Relaxed surfaces of Nb3Cr3C (Fd-3m)

Miller indices refer to the conventional cell with roughly a = 11.6 Å. A slab's termination, or an adsorbate's site, needn't be the most stable one. Unless it was free, the lattice is the bulk crystal's, which may come from another functional.

A (111) slab (8 C, 24 Cr and 24 Nb atoms), relaxed in r2SCAN with the first 21 atoms held:
56
Lattice="8.1302 0 0 -4.0651 7.041 0 0 0 26.5354" pbc="T T F"
Cr 0 0 11.157
Cr 4.065 0 11.157
Cr -2.033 3.52 11.157
C 2.033 3.52 11.157
Cr 6.098 1.173 11.889
Nb 0.468 2.617 12.369
Nb 3.597 2.617 12.369
Nb 2.033 5.327 12.369
Cr 2.033 0.299 12.507
Cr -0.758 5.131 12.507
Cr 4.823 5.131 12.507
Nb 4.533 0.27 14.028
Nb 7.662 0.27 14.028
Nb 6.098 2.98 14.028
C 0 2.347 14.476
C 4.065 2.347 14.476
Cr -2.033 5.867 14.476
C 2.033 5.867 14.476
Nb 2.033 1.714 14.924
Nb 0.468 4.424 14.924
Nb 3.597 4.424 14.924
Nb 0.51 2.642 7.606
Nb 3.555 2.642 7.606
Nb 2.033 5.278 7.606
C 2.033 1.117 7.693
C -0.049 4.722 7.693
C 4.114 4.722 7.693
Cr 6.098 1.173 8.034
Nb -2.033 4.12 8.322
Nb -3.546 6.741 8.322
Nb -0.519 6.741 8.322
Cr -0.75 1.914 9.757
Cr 4.815 1.914 9.757
Cr 2.033 6.734 9.757
Nb 2.033 1.694 9.984
Nb 0.45 4.434 9.984
Nb 3.615 4.434 9.984
Cr -2.033 5.867 10.403
Cr -2.033 4.417 16.427
Cr -3.289 6.593 16.427
Cr -0.776 6.593 16.427
Nb -0.494 2.062 16.578
Nb 4.559 2.062 16.578
Nb 2.033 6.438 16.578
Cr 2.033 3.52 16.994
Cr 2.033 1.182 17.823
Cr 0.007 4.69 17.823
Cr 4.058 4.69 17.823
C 6.098 1.173 17.954
Cr -2.033 5.867 18.526
Nb 4.447 0.22 18.938
Nb 7.749 0.22 18.938
Cr 0.729 2.768 18.932
Cr 3.336 2.768 18.932
Nb 6.098 3.08 18.938
Cr 2.033 5.026 18.932

A (110) slab (12 C, 36 Cr and 36 Nb atoms), relaxed in r2SCAN with the first 34 atoms held:
84
Lattice="8.1302 0 0 0 11.4978 0 0 0 26.6858" pbc="T T F"
Cr 2.033 5.213 11.166
Cr 6.098 6.285 11.166
Nb 4.533 1.437 11.455
Nb 7.662 1.437 11.455
Nb 0.468 10.061 11.455
Nb 3.597 10.061 11.455
Cr 2.033 2.874 11.923
C 6.098 2.874 11.923
C 2.033 8.623 11.923
Cr 6.098 8.623 11.923
Nb 4.533 4.312 12.391
Nb 7.662 4.312 12.391
Nb 0.468 7.186 12.391
Nb 3.597 7.186 12.391
Cr 2.033 0.536 12.681
Cr 6.098 10.962 12.681
Cr 0 0 13.956
Cr 4.065 0 13.956
Nb 6.098 2.099 13.956
Cr 0.758 2.339 13.956
Cr 3.308 2.339 13.956
Nb 2.033 4.974 13.956
C 0 5.749 13.956
C 4.065 5.749 13.956
Nb 6.098 6.524 13.956
Cr 4.823 9.159 13.956
Cr 7.373 9.159 13.956
Nb 2.033 9.399 13.956
Cr 2.033 0.536 15.231
Cr 6.098 10.962 15.231
Nb 4.533 4.312 15.52
Nb 7.662 4.312 15.52
Nb 0.468 7.186 15.52
Nb 3.597 7.186 15.52
C 6.098 2.946 7.615
Nb 4.471 4.331 7.557
Nb 7.724 4.331 7.557
Nb 0.406 7.167 7.557
Nb 3.659 7.167 7.557
C 2.033 8.551 7.615
Cr 2.033 2.98 8.119
Cr 6.098 8.518 8.119
Nb 4.676 1.517 8.43
Nb 7.519 1.517 8.43
Nb 0.611 9.981 8.43
Nb 3.454 9.981 8.43
Cr 2.033 5.254 8.585
Cr 6.098 6.244 8.585
C 0 0 9.807
C 4.065 0 9.807
Nb 2.033 0.794 9.862
Cr 0.758 3.409 9.879
Cr 3.307 3.409 9.879
Nb 6.098 3.655 9.898
Cr 0 5.749 9.93
Cr 4.065 5.749 9.93
Nb 2.033 7.842 9.898
Cr 4.823 8.089 9.879
Cr 7.372 8.089 9.879
Nb 6.098 10.704 9.862
Cr 2.033 2.843 15.873
Cr 6.098 8.655 15.873
C 6.098 2.878 16.076
C 2.033 8.62 16.076
Nb 4.522 1.436 16.465
Nb 7.674 1.436 16.465
Nb 0.457 10.061 16.465
Nb 3.608 10.061 16.465
Cr 2.033 5.198 16.678
Cr 6.098 6.3 16.678
Nb 2.033 0.747 17.927
Cr 0.959 3.5 17.89
Cr 3.106 3.5 17.89
Cr 5.024 7.998 17.89
Cr 7.171 7.998 17.89
Nb 6.098 10.751 17.927
C 0 0 17.967
C 4.065 0 17.967
Nb 6.098 3.876 17.982
Nb 2.033 7.622 17.982
Cr 0 5.749 18.065
Cr 4.065 5.749 18.065
Cr 2.033 5.415 19.221
Cr 6.098 6.083 19.221

A (331) slab (16 C, 48 Cr and 48 Nb atoms), relaxed in r2SCAN with the first 44 atoms held:
112
Lattice="8.1302 0 0 4.0651 17.7194 0 0 0 26.1614" pbc="T T F"
Nb 6.098 0.178 10.991
Cr 6.098 12.242 11.014
Nb 3.597 8.501 11.598
Nb 8.598 8.501 11.598
Cr 8.888 15.333 11.595
Cr 11.438 15.333 11.595
Nb 6.098 15.1 11.65
Nb 4.533 2.69 12.006
Nb 7.662 2.69 12.006
Cr 2.033 4.197 12.132
C 6.098 4.197 12.132
Cr 4.065 13.056 12.132
Cr 8.13 13.056 12.132
Nb 4.533 5.703 12.258
Nb 7.662 5.703 12.258
Nb 10.163 11.013 12.614
Cr 4.823 10.78 12.668
Cr 7.373 10.78 12.668
Nb 4.533 17.612 12.666
Nb 7.662 17.612 12.666
Nb 6.098 8.215 13.273
Cr 10.163 13.87 13.25
Cr 2.033 2.094 13.406
C 4.065 7.461 13.451
C 8.13 7.461 13.451
Cr 6.098 12.827 13.496
C 6.098 16.32 13.451
Cr 10.163 16.32 13.451
Nb 2.033 6.706 13.629
Cr 6.098 1.051 13.652
Cr 3.308 4.142 14.233
Cr 8.888 4.142 14.233
Nb 4.533 15.029 14.236
Nb 7.662 15.029 14.236
Nb 6.098 3.908 14.288
Nb 3.597 9.219 14.644
Nb 8.598 9.219 14.644
Cr 4.065 1.865 14.77
Cr 8.13 1.865 14.77
Cr 6.098 10.725 14.77
C 10.163 10.725 14.77
Nb 3.597 12.231 14.896
Nb 8.598 12.231 14.896
Nb 6.098 17.541 15.251
Nb 4.533 4.771 7.553
Nb 7.662 4.771 7.553
C 6.098 3.355 7.955
Cr 6.098 6.618 8.159
C 4.088 12.186 8.22
C 8.107 12.186 8.22
Cr 2.033 3.538 8.311
Nb 10.163 12.815 8.271
Cr 2.033 5.639 8.384
Nb 6.098 11.445 8.429
Cr 5.078 8.815 8.976
Cr 7.117 8.815 8.976
Nb 4.645 2.167 9.051
Nb 7.55 2.167 9.051
Nb 2.033 8.293 9.079
C 6.098 15.369 9.311
Cr 4.054 6.553 9.515
Cr 8.142 6.553 9.515
Nb 4.578 13.849 9.461
Nb 7.617 13.849 9.461
Cr 10.163 15.4 9.748
Nb 4.611 16.856 9.741
Nb 7.584 16.856 9.741
Nb 6.098 4.523 10.01
Nb 3.615 11.064 10.03
Nb 8.58 11.064 10.03
Cr 3.309 4.261 10.056
Cr 8.886 4.261 10.056
Nb 2.033 1.696 10.61
Cr 6.098 7.29 10.634
C 4.071 0.933 10.725
C 8.124 0.933 10.725
C 10.163 9.75 10.711
Cr 10.163 13.29 10.724
Cr 2.033 6.258 10.931
Cr 6.098 9.791 10.893
Nb 4.564 6.395 15.287
Nb 7.631 6.395 15.287
Cr 8.893 17.28 15.327
Cr 11.433 17.28 15.327
Nb 10.163 14.678 15.866
Cr 2.033 2.64 15.98
Cr 6.098 8.623 16.045
Cr 2.033 5.109 16.079
Cr 6.098 1.635 16.184
C 6.098 5.06 16.213
Cr 2.033 7.564 16.16
Nb 6.098 13.252 16.219
C 4.031 13.92 16.242
C 8.164 13.92 16.242
Cr 4.825 10.705 16.736
Cr 7.37 10.705 16.736
Nb 4.438 3.818 16.797
Nb 7.758 3.818 16.797
Nb 10.163 10.375 16.902
Nb 4.631 15.772 17.094
Nb 7.564 15.772 17.094
Cr 10.163 17.334 17.159
Cr 3.947 8.399 17.335
Cr 8.248 8.399 17.335
Nb 0.444 0.986 17.395
Nb 3.621 0.986 17.395
C 6.098 17.313 17.629
Cr 3.382 6.252 17.685
Cr 8.814 6.252 17.685
Nb 6.098 6.438 17.84
Cr 6.098 9.087 18.129
Cr 2.033 8.347 18.514

A (311) slab (12 C, 36 Cr and 36 Nb atoms), relaxed in r2SCAN with the first 36 atoms held:
84
Lattice="8.1302 0 0 -4.0651 13.4824 0 0 0 25.0055" pbc="T T F"
Nb 0.468 2.875 10.682
Nb 3.597 2.875 10.682
Cr 0 0 10.916
Cr 4.065 0 10.916
Cr -2.033 6.741 10.916
C 2.033 6.741 10.916
Cr -2.033 12.101 10.857
Cr 6.098 1.382 10.975
Nb 0.468 10.608 11.15
Nb 3.597 10.608 11.15
Cr 2.033 0.925 11.944
Nb 6.098 4.008 11.948
Nb 0.468 5.705 12.016
Nb 3.597 5.705 12.016
Cr -0.758 8.351 12.267
Cr 4.823 8.351 12.267
Nb 2.033 8.249 12.484
C 0 3.677 12.649
C 4.065 3.677 12.649
Cr -2.033 10.418 12.649
C 2.033 10.418 12.649
Nb 2.033 12.587 12.815
Cr -3.308 12.485 13.031
Cr -0.758 12.485 13.031
Nb -0.468 1.649 13.282
Nb 4.533 1.649 13.282
Nb 2.033 3.346 13.351
Cr 6.098 6.429 13.354
Nb 0.468 10.229 14.149
Nb 3.597 10.229 14.149
Cr 2.033 5.972 14.323
Cr 2.033 0.613 14.383
C 6.098 0.613 14.383
Cr 0 7.354 14.383
Cr 4.065 7.354 14.383
Cr -2.033 8.736 14.442
Cr 6.098 4.579 7.473
C -2.033 12.744 7.644
Cr -0.147 5.855 7.717
Cr 4.212 5.855 7.717
Cr 2.033 12.944 7.731
Nb 0.246 3.243 7.825
Nb 3.819 3.243 7.825
Cr 2.033 7.135 7.795
Nb 2.033 10.121 8.622
Nb -0.443 11.87 8.552
Nb 4.508 11.87 8.552
Cr -2.033 6.973 8.708
Cr 4.763 0.931 8.895
Cr 7.432 0.931 8.895
Nb 2.033 0.849 8.971
C 2.033 3.056 8.99
C -0.044 9.79 9.03
C 4.109 9.79 9.03
Cr 6.098 2.902 9.231
Nb 2.033 5.218 9.331
Cr -0.755 5.076 9.633
Cr 4.82 5.076 9.633
Nb 0.477 7.806 9.739
Nb 3.588 7.806 9.739
Nb -2.033 9.553 9.854
Cr 2.033 12.5 9.852
Nb -0.511 4.485 14.602
Nb 4.576 4.485 14.602
Nb -2.033 11.356 15.412
Nb 0.443 13.03 15.449
Nb 3.622 13.03 15.449
Cr 2.033 8.26 15.587
Cr 0.754 2.312 15.815
Cr 3.311 2.312 15.815
Nb 6.098 2.19 15.85
Cr 2.033 4.431 15.967
Nb 6.098 6.495 16.197
C -0.067 11.048 16.257
C 4.132 11.048 16.257
C 6.098 4.33 16.375
Cr 2.033 0.661 16.546
Cr 0.759 6.477 16.483
Cr 3.306 6.477 16.483
Nb -0.524 8.996 16.626
Nb 4.589 8.996 16.626
Nb 2.033 10.68 16.555
Nb -0.127 4.165 17.335
Nb 4.192 4.165 17.335
